Relaxed crystal structures

GdCo2Ni2B (Cmmm), relaxed in r2SCAN:
{"group": "Cmmm", "cell": {"a": 5.057, "b": 8.64, "c": 6.841}, "sites": [["Gd", "2a", 0, 0, 0], ["Gd", "2d", 0, 0, 0.5], ["Co", "4l", 0, 0.5, 0.2033], ["Co", "4j", 0, 0.356, 0.5], ["Ni", "8m", 0.25, 0.25, 0.2094], ["B", "4i", 0, 0.3335, 0]]}
